Relaxed structures from a DFT study of CH3CNCH adsorbed on Al/Ir-terminated IrAl(110)

They can include metastable forms and reference structures, such as a clean host or a free molecule. Learned potentials proposed many of the starting structures, and made any amorphous part.

A slab (Al32C3H4Ir32N), relaxed in rev-vdW-DF2 with the first 32 atoms held:
72
Lattice="10.4141 0 0 -3.4714 9.8185 0 0 0 22.5" pbc="T T F"
Ir 0.868 1.227 6
Al 3.471 1.227 6
Ir 6.075 1.227 6
Al 8.678 1.227 6
Al 0 3.682 6
Ir 2.603 3.682 6
Al 5.207 3.682 6
Ir 7.81 3.682 6
Ir -0.868 6.136 6
Al 1.736 6.136 6
Ir 4.339 6.136 6
Al 6.943 6.136 6
Al -1.736 8.591 6
Ir 0.868 8.591 6
Al 3.471 8.591 6
Ir 6.075 8.591 6
Al 0 0 8.126
Ir 2.603 0 8.126
Al 5.207 0 8.126
Ir 7.81 0 8.126
Ir -0.868 2.455 8.126
Al 1.736 2.455 8.126
Ir 4.339 2.455 8.126
Al 6.943 2.455 8.126
Al -1.736 4.909 8.126
Ir 0.868 4.909 8.126
Al 3.471 4.909 8.126
Ir 6.075 4.909 8.126
Ir -2.603 7.364 8.126
Al 0 7.364 8.126
Ir 2.603 7.364 8.126
Al 5.207 7.364 8.126
Ir 0.9 1.197 10.213
Ir 6.043 1.257 10.213
Ir 2.643 3.662 10.214
Ir 7.81 3.685 10.197
Ir -0.871 6.135 10.196
Ir 4.342 6.137 10.196
Ir 0.828 8.611 10.213
Ir 6.075 8.588 10.196
Al 3.474 1.231 10.323
Al 8.68 1.227 10.258
Al 0.008 3.676 10.276
Al 5.219 3.698 10.302
Al 1.735 6.138 10.258
Al 6.944 6.138 10.259
Al -1.75 8.572 10.297
Al 3.463 8.596 10.276
Ir 7.822 0.02 12.27
Ir 9.537 2.434 12.27
Ir 0.882 4.928 12.27
Ir 6.103 4.951 12.285
Ir 2.587 7.348 12.27
Ir 7.786 7.33 12.289
Ir 2.624 0.031 12.435
Ir 4.325 2.433 12.455
Al 1.69 2.492 12.465
Al 6.947 2.47 12.483
Al -1.709 4.894 12.533
Al 3.484 4.918 12.483
Al -0.017 7.357 12.494
Al 5.183 7.384 12.533
Al 1.785 9.786 12.463
Al 6.941 9.8 12.494
C 2.805 0.285 14.404
C 4.173 2.197 14.45
H 5.254 4.018 14.977
N 3.474 1.224 15.057
H -1.173 9.394 15.075
C 4.88 3.094 15.431
H 5.743 2.539 15.844
H 4.215 3.312 16.282

A slab (Al32C3H4Ir32N), relaxed in rev-vdW-DF2 with the first 32 atoms held:
72
Lattice="10.4141 0 0 -3.4714 9.8185 0 0 0 22.5" pbc="T T F"
Ir 0.868 1.227 6
Al 3.471 1.227 6
Ir 6.075 1.227 6
Al 8.678 1.227 6
Al 0 3.682 6
Ir 2.603 3.682 6
Al 5.207 3.682 6
Ir 7.81 3.682 6
Ir -0.868 6.136 6
Al 1.736 6.136 6
Ir 4.339 6.136 6
Al 6.943 6.136 6
Al -1.736 8.591 6
Ir 0.868 8.591 6
Al 3.471 8.591 6
Ir 6.075 8.591 6
Al 0 0 8.126
Ir 2.603 0 8.126
Al 5.207 0 8.126
Ir 7.81 0 8.126
Ir -0.868 2.455 8.126
Al 1.736 2.455 8.126
Ir 4.339 2.455 8.126
Al 6.943 2.455 8.126
Al -1.736 4.909 8.126
Ir 0.868 4.909 8.126
Al 3.471 4.909 8.126
Ir 6.075 4.909 8.126
Ir -2.603 7.364 8.126
Al 0 7.364 8.126
Ir 2.603 7.364 8.126
Al 5.207 7.364 8.126
Ir 0.86 1.217 10.186
Ir 6.021 1.26 10.225
Ir 2.604 3.682 10.224
Ir 7.811 3.682 10.203
Ir -0.814 6.102 10.225
Ir 4.347 6.147 10.186
Ir 0.867 8.591 10.206
Ir 6.075 8.591 10.191
Al 3.462 1.219 10.297
Al 8.656 1.218 10.258
Al -0.001 3.677 10.301
Al 5.21 3.688 10.301
Al 1.742 6.143 10.301
Al 6.964 6.145 10.258
Al -1.733 8.572 10.266
Al 3.469 8.611 10.263
Ir 7.802 0.004 12.275
Ir 9.505 2.406 12.271
Ir 6.12 4.957 12.274
Ir -2.597 7.359 12.276
Ir 2.625 7.417 12.283
Ir -0.892 9.773 12.284
Al 1.688 2.36 12.366
Ir 4.323 2.479 12.43
Ir 0.887 4.885 12.448
Al 3.514 5.022 12.364
Al 5.202 0.027 12.535
Al 6.926 2.452 12.507
Al -1.717 4.914 12.504
Al 0.005 7.34 12.532
Al 5.232 7.404 12.562
Al 6.915 9.777 12.554
C 3.81 3.411 14.172
C 1.448 4.128 14.291
N 2.655 3.791 14.679
H 4.657 3.697 14.811
H -0.446 3.316 14.938
C 0.383 3.912 15.35
H -0.04 4.883 15.649
H 0.803 3.413 16.236
